Relaxed structures from a DFT study of SiSiSi adsorbed on Rh(111)

They can include metastable forms and reference structures, such as a clean host or a free molecule. Learned potentials proposed many of the starting structures, and made any amorphous part.

A slab (Rh64Si3), relaxed in rev-vdW-DF2 with the first 32 atoms held:
67
Lattice="10.7803 0 0 -5.3901 9.336 0 0 0 22.5" pbc="T T F"
Rh 0 1.556 6
Rh 2.695 1.556 6
Rh 5.39 1.556 6
Rh 8.085 1.556 6
Rh -1.347 3.89 6
Rh 1.347 3.89 6
Rh 4.043 3.89 6
Rh 6.738 3.89 6
Rh -2.695 6.224 6
Rh 0 6.224 6
Rh 2.695 6.224 6
Rh 5.39 6.224 6
Rh -4.043 8.558 6
Rh -1.348 8.558 6
Rh 1.348 8.558 6
Rh 4.043 8.558 6
Rh 1.347 0.778 8.2
Rh 4.043 0.778 8.2
Rh 6.738 0.778 8.2
Rh 9.433 0.778 8.2
Rh 0 3.112 8.2
Rh 2.695 3.112 8.2
Rh 5.39 3.112 8.2
Rh 8.085 3.112 8.2
Rh -1.347 5.446 8.2
Rh 1.347 5.446 8.2
Rh 4.043 5.446 8.2
Rh 6.738 5.446 8.2
Rh -2.695 7.78 8.2
Rh 0 7.78 8.2
Rh 2.695 7.78 8.2
Rh 5.39 7.78 8.2
Rh 2.692 0.003 10.365
Rh 5.4 0.009 10.364
Rh 8.076 0.006 10.377
Rh 10.767 0.005 10.36
Rh 1.343 2.335 10.366
Rh 4.051 2.345 10.364
Rh 6.724 2.33 10.374
Rh 9.422 2.332 10.363
Rh -0.006 4.669 10.366
Rh 2.7 4.68 10.367
Rh 5.387 4.663 10.377
Rh 8.076 4.667 10.362
Rh -1.353 7.005 10.365
Rh 1.359 7.006 10.371
Rh 4.033 6.999 10.38
Rh 6.731 6.995 10.364
Rh 2.667 1.548 12.534
Rh 0.008 1.569 12.528
Rh -1.336 3.903 12.53
Rh 1.326 3.889 12.531
Rh -2.683 6.231 12.528
Rh -0.017 6.217 12.53
Rh 2.667 6.221 12.543
Rh -1.374 8.549 12.533
Rh -4.041 8.564 12.529
Rh 5.309 1.523 12.589
Rh 8.117 1.573 12.637
Rh 3.957 3.865 12.602
Rh 6.769 3.909 12.63
Rh 5.393 6.279 12.602
Rh 1.273 8.518 12.602
Rh 4.095 8.542 12.603
Si 6.635 2.268 14.349
Si 5.279 4.723 14.307
Si 2.687 9.194 14.312

A slab (Rh64Si3), relaxed in rev-vdW-DF2 with the first 32 atoms held:
67
Lattice="10.7803 0 0 -5.3901 9.336 0 0 0 22.5" pbc="T T F"
Rh 0 1.556 6
Rh 2.695 1.556 6
Rh 5.39 1.556 6
Rh 8.085 1.556 6
Rh -1.347 3.89 6
Rh 1.347 3.89 6
Rh 4.043 3.89 6
Rh 6.738 3.89 6
Rh -2.695 6.224 6
Rh 0 6.224 6
Rh 2.695 6.224 6
Rh 5.39 6.224 6
Rh -4.043 8.558 6
Rh -1.348 8.558 6
Rh 1.348 8.558 6
Rh 4.043 8.558 6
Rh 1.347 0.778 8.2
Rh 4.043 0.778 8.2
Rh 6.738 0.778 8.2
Rh 9.433 0.778 8.2
Rh 0 3.112 8.2
Rh 2.695 3.112 8.2
Rh 5.39 3.112 8.2
Rh 8.085 3.112 8.2
Rh -1.347 5.446 8.2
Rh 1.347 5.446 8.2
Rh 4.043 5.446 8.2
Rh 6.738 5.446 8.2
Rh -2.695 7.78 8.2
Rh 0 7.78 8.2
Rh 2.695 7.78 8.2
Rh 5.39 7.78 8.2
Rh 6.722 2.335 10.345
Rh -0.002 0.014 10.37
Rh 2.68 0.006 10.352
Rh 8.094 0.005 10.375
Rh 1.35 2.34 10.357
Rh 4.04 2.331 10.369
Rh 9.43 2.327 10.381
Rh -2.691 4.67 10.367
Rh -0.002 4.656 10.35
Rh 2.687 4.663 10.351
Rh 5.379 4.674 10.365
Rh -4.048 7.01 10.37
Rh -1.341 7.01 10.377
Rh 1.344 7.01 10.39
Rh 4.026 7.003 10.365
Rh -0.012 9.335 10.364
Rh 2.688 1.565 12.529
Rh 5.383 1.59 12.534
Rh -1.351 3.919 12.532
Rh 1.34 3.893 12.522
Rh 4.034 3.896 12.526
Rh 6.737 3.895 12.52
Rh -2.715 6.221 12.534
Rh 5.409 6.22 12.534
Rh -4.025 8.547 12.535
Rh 0.032 1.555 12.621
Rh 8.046 1.595 12.61
Rh -0.003 6.189 12.61
Rh 2.728 6.192 12.62
Rh -1.367 8.598 12.612
Rh 1.326 8.587 12.636
Rh 4.059 8.554 12.634
Si 9.396 0.888 14.353
Si -0.106 7.717 14.358
Si 2.671 7.711 14.395
